Relaxed structures from a DFT study of SiFI2 adsorbed on Si/Ti-terminated C54-TiSi2(131) (axes a < b < c)

They can include metastable forms and reference structures, such as a clean host or a free molecule. Learned potentials proposed many of the starting structures, and made any amorphous part.

A slab (FI2Si49Ti24), relaxed in rev-vdW-DF2 with the first 36 atoms held:
76
Lattice="11.2998 0 0 -0.3276 9.7828 0 0 0 25" pbc="T T F"
Ti 2.534 0.134 6.02
Si -0.004 1.211 6
Si 8.731 2.317 6.04
Ti 6.192 3.394 6.02
Si 3.653 4.472 6
Si 1.088 5.578 6.04
Ti 9.849 6.655 6.02
Si 7.311 7.733 6
Si 4.746 8.839 6.04
Si 6.667 0.95 6.575
Si 4.103 2.057 6.615
Ti 1.564 3.134 6.596
Si 10.325 4.211 6.575
Si 7.76 5.317 6.615
Ti 5.221 6.395 6.596
Si 2.682 7.472 6.575
Si 0.117 8.578 6.615
Ti 8.879 9.656 6.596
Si 4.083 0.167 8.302
Si 1.518 1.274 8.342
Ti 10.279 2.351 8.322
Si 7.74 3.428 8.302
Si 5.175 4.535 8.342
Ti 2.636 5.612 8.322
Si 0.098 6.689 8.302
Si 8.832 7.796 8.342
Ti 6.294 8.873 8.322
Si 8.189 1.013 8.918
Ti 5.651 2.09 8.898
Si 3.112 3.168 8.878
Si 0.547 4.274 8.918
Ti 9.308 5.351 8.898
Si 6.769 6.428 8.878
Si 4.204 7.535 8.918
Ti 1.666 8.612 8.898
Si 10.427 9.69 8.878
Si 0.526 2.381 10.646
Ti 6.702 4.595 10.649
Si 4.176 5.649 10.624
Si 7.828 8.912 10.616
Si 5.59 0.26 10.69
Ti 3.055 1.329 10.678
Si 9.271 3.511 10.678
Si 1.615 6.769 10.682
Ti 10.362 7.844 10.676
Ti 9.738 1.02 11.205
Si 7.219 2.15 11.191
Ti 2.106 4.294 11.187
Si 10.875 5.401 11.21
Ti 5.742 7.566 11.187
Si 3.241 8.662 11.184
Si 4.619 3.263 11.299
Si 8.262 6.531 11.26
Si 0.635 9.767 11.283
Si 8.287 4.571 12.796
Ti 7.127 0.262 12.881
Si 4.677 1.294 12.921
Ti 3.141 6.788 12.893
Si 0.686 7.765 12.912
Si 1.99 2.479 12.981
Ti 10.746 3.545 12.957
Si 5.637 5.736 12.951
Si 9.265 8.971 12.968
Si 0.022 0.995 13.44
Si 8.692 2.116 13.425
Ti 2.216 9.773 13.45
Si 3.628 4.298 13.498
Si 1.171 5.291 13.515
Ti 9.836 6.516 13.529
Si 7.222 7.568 13.482
Si 4.752 8.62 13.523
Ti 6.231 3.285 13.561
Si 10.008 4.174 15.297
F 9.795 5.931 15.513
I 7.314 3.867 16.105
I 11.164 3.678 17.451

A slab (FI2Si49Ti24), relaxed in rev-vdW-DF2 with the first 36 atoms held:
76
Lattice="11.2998 0 0 -0.3276 9.7828 0 0 0 25" pbc="T T F"
Ti 2.534 0.134 6.02
Si -0.004 1.211 6
Si 8.731 2.317 6.04
Ti 6.192 3.394 6.02
Si 3.653 4.472 6
Si 1.088 5.578 6.04
Ti 9.849 6.655 6.02
Si 7.311 7.733 6
Si 4.746 8.839 6.04
Si 6.667 0.95 6.575
Si 4.103 2.057 6.615
Ti 1.564 3.134 6.596
Si 10.325 4.211 6.575
Si 7.76 5.317 6.615
Ti 5.221 6.395 6.596
Si 2.682 7.472 6.575
Si 0.117 8.578 6.615
Ti 8.879 9.656 6.596
Si 4.083 0.167 8.302
Si 1.518 1.274 8.342
Ti 10.279 2.351 8.322
Si 7.74 3.428 8.302
Si 5.175 4.535 8.342
Ti 2.636 5.612 8.322
Si 0.098 6.689 8.302
Si 8.832 7.796 8.342
Ti 6.294 8.873 8.322
Si 8.189 1.013 8.918
Ti 5.651 2.09 8.898
Si 3.112 3.168 8.878
Si 0.547 4.274 8.918
Ti 9.308 5.351 8.898
Si 6.769 6.428 8.878
Si 4.204 7.535 8.918
Ti 1.666 8.612 8.898
Si 10.427 9.69 8.878
Ti 3.04 1.338 10.65
Si 0.517 2.393 10.623
Si 4.175 5.654 10.621
Si 7.839 8.902 10.642
Si 5.605 0.255 10.684
Si 9.258 3.507 10.679
Ti 6.707 4.579 10.681
Si 1.606 6.782 10.686
Ti 10.368 7.851 10.676
Ti 9.751 1.033 11.177
Si 7.226 2.131 11.204
Ti 2.086 4.306 11.179
Si 10.885 5.403 11.18
Ti 5.748 7.549 11.234
Si 3.225 8.676 11.185
Si 0.955 0.005 11.292
Si 4.609 3.268 11.253
Si 8.279 6.504 11.276
Si 4.6 1.335 12.813
Ti 10.781 3.531 12.887
Si 8.337 4.503 12.898
Ti 3.143 6.787 12.882
Si 0.69 7.814 12.909
Ti 7.076 0.287 12.959
Si 1.972 2.484 12.957
Si 5.61 5.685 12.975
Si 9.296 9.018 12.989
Ti 9.862 6.513 13.441
Si 7.362 7.497 13.427
Si 4.688 8.658 13.432
Ti 2.553 0.022 13.544
Si -0.033 1.041 13.495
Si 8.82 2.017 13.513
Si 3.541 4.312 13.488
Si 1.101 5.354 13.52
Ti 6.21 3.223 13.551
Si 6.172 0.693 15.285
I 3.562 0.524 16.128
I 6.232 3.434 16.258
F 6.831 0.163 16.664

A slab (FI2Si49Ti24), relaxed in rev-vdW-DF2 with the first 36 atoms held:
76
Lattice="11.2998 0 0 -0.3276 9.7828 0 0 0 25" pbc="T T F"
Ti 2.534 0.134 6.02
Si -0.004 1.211 6
Si 8.731 2.317 6.04
Ti 6.192 3.394 6.02
Si 3.653 4.472 6
Si 1.088 5.578 6.04
Ti 9.849 6.655 6.02
Si 7.311 7.733 6
Si 4.746 8.839 6.04
Si 6.667 0.95 6.575
Si 4.103 2.057 6.615
Ti 1.564 3.134 6.596
Si 10.325 4.211 6.575
Si 7.76 5.317 6.615
Ti 5.221 6.395 6.596
Si 2.682 7.472 6.575
Si 0.117 8.578 6.615
Ti 8.879 9.656 6.596
Si 4.083 0.167 8.302
Si 1.518 1.274 8.342
Ti 10.279 2.351 8.322
Si 7.74 3.428 8.302
Si 5.175 4.535 8.342
Ti 2.636 5.612 8.322
Si 0.098 6.689 8.302
Si 8.832 7.796 8.342
Ti 6.294 8.873 8.322
Si 8.189 1.013 8.918
Ti 5.651 2.09 8.898
Si 3.112 3.168 8.878
Si 0.547 4.274 8.918
Ti 9.308 5.351 8.898
Si 6.769 6.428 8.878
Si 4.204 7.535 8.918
Ti 1.666 8.612 8.898
Si 10.427 9.69 8.878
Si 0.525 2.379 10.637
Si 4.171 5.648 10.62
Ti 10.369 7.832 10.646
Si 7.827 8.917 10.613
Si 5.609 0.262 10.685
Ti 3.047 1.331 10.679
Si 9.252 3.527 10.694
Ti 6.701 4.595 10.684
Si 1.619 6.774 10.674
Si 7.224 2.155 11.187
Ti 2.091 4.3 11.209
Si 10.885 5.404 11.205
Ti 5.744 7.561 11.178
Si 3.255 8.665 11.178
Si 0.65 9.739 11.229
Ti 9.727 1.048 11.253
Si 4.605 3.264 11.286
Si 8.275 6.523 11.27
Ti 7.14 0.283 12.902
Si 4.689 1.289 12.906
Ti 10.783 3.554 12.903
Si 8.329 4.591 12.945
Ti 3.144 6.8 12.88
Si 0.681 7.836 12.897
Si 9.248 8.93 12.87
Si 2.013 2.482 12.997
Si 5.626 5.743 12.961
Si -0.012 1.035 13.391
Si 8.663 2.184 13.51
Ti 6.195 3.284 13.453
Si 3.619 4.324 13.501
Si 1.113 5.366 13.514
Ti 9.874 6.559 13.531
Si 7.206 7.576 13.479
Si 4.775 8.614 13.492
Ti 2.247 9.776 13.489
Si 10.896 0.271 15.626
I 10.031 7.493 16.197
I 2.184 0.194 16.27
F 10.236 1.049 16.88

A slab (FI2Si49Ti24), relaxed in rev-vdW-DF2 with the first 36 atoms held:
76
Lattice="11.2998 0 0 -0.3276 9.7828 0 0 0 25" pbc="T T F"
Ti 2.534 0.134 6.02
Si -0.004 1.211 6
Si 8.731 2.317 6.04
Ti 6.192 3.394 6.02
Si 3.653 4.472 6
Si 1.088 5.578 6.04
Ti 9.849 6.655 6.02
Si 7.311 7.733 6
Si 4.746 8.839 6.04
Si 6.667 0.95 6.575
Si 4.103 2.057 6.615
Ti 1.564 3.134 6.596
Si 10.325 4.211 6.575
Si 7.76 5.317 6.615
Ti 5.221 6.395 6.596
Si 2.682 7.472 6.575
Si 0.117 8.578 6.615
Ti 8.879 9.656 6.596
Si 4.083 0.167 8.302
Si 1.518 1.274 8.342
Ti 10.279 2.351 8.322
Si 7.74 3.428 8.302
Si 5.175 4.535 8.342
Ti 2.636 5.612 8.322
Si 0.098 6.689 8.302
Si 8.832 7.796 8.342
Ti 6.294 8.873 8.322
Si 8.189 1.013 8.918
Ti 5.651 2.09 8.898
Si 3.112 3.168 8.878
Si 0.547 4.274 8.918
Ti 9.308 5.351 8.898
Si 6.769 6.428 8.878
Si 4.204 7.535 8.918
Ti 1.666 8.612 8.898
Si 10.427 9.69 8.878
Si 0.515 2.383 10.632
Si 4.171 5.657 10.628
Si 7.84 8.918 10.614
Si 5.583 0.254 10.676
Ti 3.053 1.33 10.67
Si 9.253 3.514 10.679
Ti 6.701 4.599 10.66
Si 1.619 6.766 10.671
Ti 10.359 7.829 10.675
Si 7.189 2.145 11.173
Ti 2.089 4.298 11.195
Si 10.876 5.379 11.193
Ti 5.746 7.58 11.188
Si 3.239 8.663 11.174
Si 0.652 9.752 11.22
Ti 9.73 1.044 11.319
Si 4.608 3.269 11.292
Si 8.259 6.53 11.269
Ti 7.113 0.235 12.872
Si 4.681 1.296 12.901
Ti 10.786 3.51 12.946
Si 8.287 4.609 12.871
Ti 3.138 6.81 12.889
Si 0.696 7.8 12.906
Si 2.031 2.474 12.96
Si 5.634 5.773 12.95
Si 9.241 8.922 12.987
Si 0.122 0.887 13.348
Si 8.53 2.201 13.379
Ti 2.244 9.762 13.439
Ti 6.163 3.323 13.532
Si 3.597 4.337 13.48
Si 1.106 5.376 13.479
Ti 9.857 6.494 13.495
Si 4.777 8.597 13.53
Si 7.256 7.549 13.581
Si 8.99 5.353 15.661
I 10.351 2.931 15.804
I 6.624 4.208 16.161
F 9.242 5.826 17.197

A slab (FI2Si49Ti24), relaxed in rev-vdW-DF2 with the first 36 atoms held:
76
Lattice="11.2998 0 0 -0.3276 9.7828 0 0 0 25" pbc="T T F"
Ti 2.534 0.134 6.02
Si -0.004 1.211 6
Si 8.731 2.317 6.04
Ti 6.192 3.394 6.02
Si 3.653 4.472 6
Si 1.088 5.578 6.04
Ti 9.849 6.655 6.02
Si 7.311 7.733 6
Si 4.746 8.839 6.04
Si 6.667 0.95 6.575
Si 4.103 2.057 6.615
Ti 1.564 3.134 6.596
Si 10.325 4.211 6.575
Si 7.76 5.317 6.615
Ti 5.221 6.395 6.596
Si 2.682 7.472 6.575
Si 0.117 8.578 6.615
Ti 8.879 9.656 6.596
Si 4.083 0.167 8.302
Si 1.518 1.274 8.342
Ti 10.279 2.351 8.322
Si 7.74 3.428 8.302
Si 5.175 4.535 8.342
Ti 2.636 5.612 8.322
Si 0.098 6.689 8.302
Si 8.832 7.796 8.342
Ti 6.294 8.873 8.322
Si 8.189 1.013 8.918
Ti 5.651 2.09 8.898
Si 3.112 3.168 8.878
Si 0.547 4.274 8.918
Ti 9.308 5.351 8.898
Si 6.769 6.428 8.878
Si 4.204 7.535 8.918
Ti 1.666 8.612 8.898
Si 10.427 9.69 8.878
Si 0.518 2.381 10.627
Si 4.17 5.644 10.621
Ti 10.372 7.833 10.636
Si 7.824 8.915 10.611
Si 5.605 0.261 10.686
Ti 3.044 1.331 10.681
Si 9.247 3.529 10.696
Ti 6.7 4.595 10.688
Si 1.622 6.766 10.666
Si 7.221 2.153 11.186
Ti 2.088 4.291 11.219
Si 10.88 5.41 11.205
Ti 5.742 7.56 11.189
Si 3.253 8.665 11.177
Ti 9.723 1.048 11.252
Si 4.605 3.26 11.286
Si 8.276 6.526 11.275
Si 0.644 9.749 11.252
Si 0.69 7.81 12.845
Ti 7.141 0.284 12.905
Si 4.681 1.274 12.907
Ti 10.784 3.566 12.896
Ti 3.146 6.795 12.876
Si 9.262 8.917 12.856
Si 2.011 2.467 13.014
Si 8.33 4.597 12.956
Si 5.627 5.739 12.967
Si 11.262 1.074 13.396
Si 8.669 2.193 13.516
Ti 6.196 3.276 13.453
Si 3.623 4.319 13.504
Si 1.124 5.358 13.528
Ti 9.886 6.567 13.541
Si 7.216 7.574 13.493
Si 4.769 8.613 13.501
Ti 2.238 9.76 13.506
Si 0.226 0.241 15.587
F 1.589 9.673 15.552
I 10.321 7.623 16.188
I 0.114 1.639 17.64
